Relaxed crystal structures

Cr2B (I4/mcm), relaxed in PBEsol:
{"group": "I4/mcm", "cell": {"a": 5.085, "c": 4.236}, "sites": [["Cr", "8h", 0.1655, 0.6655, 0], ["B", "4a", 0, 0, 0.25]]}
